Relaxed surfaces of PdAl4F15 (P-1)

Miller indices refer to the conventional cell with roughly a = 4.9 Å, b = 5.1 Å, c = 18.1 Å, alpha = 94.2°, beta = 82.7°, gamma = 90.0°. A slab's termination, or an adsorbate's site, needn't be the most stable one. Unless it was free, the lattice is the bulk crystal's, which may come from another functional.

A (001) slab (8 Al, 30 F and 2 Pd atoms, net moment 2 μB), relaxed in HSE06+D4 with the first 33 atoms held:
40
Lattice="4.9163 0 0 -0.0584 5.0867 0 0 0 31.5879" pbc="T T F"
F 0.429 0.94 5.934
F 3.147 0.115 7.01
F 3.758 2.561 7.025
Al 4.685 1.015 7.48
Pd 2.144 3.566 7.483
F 0.515 4.526 8.004
F 1.257 1.95 8.073
F 4.178 1.181 9.239
F 2.81 3.818 9.41
F 1.137 0.147 10.74
F 0.811 2.696 10.699
Al 4.657 1.275 11.025
Al 2.182 3.819 11.077
F 3.267 2.382 11.363
F 3.547 4.955 11.42
F 0.185 1.362 12.788
F 1.732 3.846 12.803
F 3.285 0.273 14.223
F 3.582 2.817 14.259
Al 4.665 1.386 14.544
Al 2.178 3.929 14.544
F 0.773 5.041 14.829
F 1.13 2.5 14.865
F 4.229 1.41 16.3
F 2.623 4.013 16.285
F 1.148 0.39 17.725
F 0.809 2.903 17.668
Al 2.174 4.04 18.011
Al 4.674 1.498 18.063
F 3.278 2.625 18.347
F 3.603 0.076 18.389
F 1.546 4.041 19.678
F 0.236 1.591 19.849
F 3.178 0.788 21.039
F 3.826 3.31 21.099
Al 4.658 1.742 21.612
Pd 2.218 4.276 21.589
F 0.688 0.2 22.037
F 1.277 2.66 22.054
F 4.019 1.821 23.16

A (001) slab with CO added as an adsorbate (8 Al, 1 C, 30 F, 1 O and 2 Pd atoms, net moment 2 μB), relaxed in HSE06+D4 with the first 33 atoms held:
42
Lattice="4.9163 0 0 -0.0584 5.0867 0 0 0 31.5879" pbc="T T F"
F 0.429 0.94 5.934
F 3.147 0.115 7.01
F 3.758 2.561 7.025
Al 4.685 1.015 7.48
Pd 2.144 3.566 7.483
F 0.515 4.526 8.004
F 1.257 1.95 8.073
F 4.178 1.181 9.239
F 2.81 3.818 9.41
F 1.137 0.147 10.74
F 0.811 2.696 10.699
Al 4.657 1.275 11.025
Al 2.182 3.819 11.077
F 3.267 2.382 11.363
F 3.547 4.955 11.42
F 0.185 1.362 12.788
F 1.732 3.846 12.803
F 3.285 0.273 14.223
F 3.582 2.817 14.259
Al 4.665 1.386 14.544
Al 2.178 3.929 14.544
F 0.773 5.041 14.829
F 1.13 2.5 14.865
F 4.229 1.41 16.3
F 2.623 4.013 16.285
F 1.148 0.39 17.725
F 0.809 2.903 17.668
Al 2.174 4.04 18.011
Al 4.674 1.498 18.063
F 3.278 2.625 18.347
F 3.603 0.076 18.389
F 1.546 4.041 19.678
F 0.236 1.591 19.849
F 3.863 3.383 20.899
F 3.017 0.937 20.972
Al 4.525 1.862 21.549
Pd 2.111 4.357 21.526
F 1.174 2.715 22.045
F 0.368 0.337 22.096
F 3.792 2.141 23.088
C 2.679 4.551 23.34
O 2.933 4.651 24.418
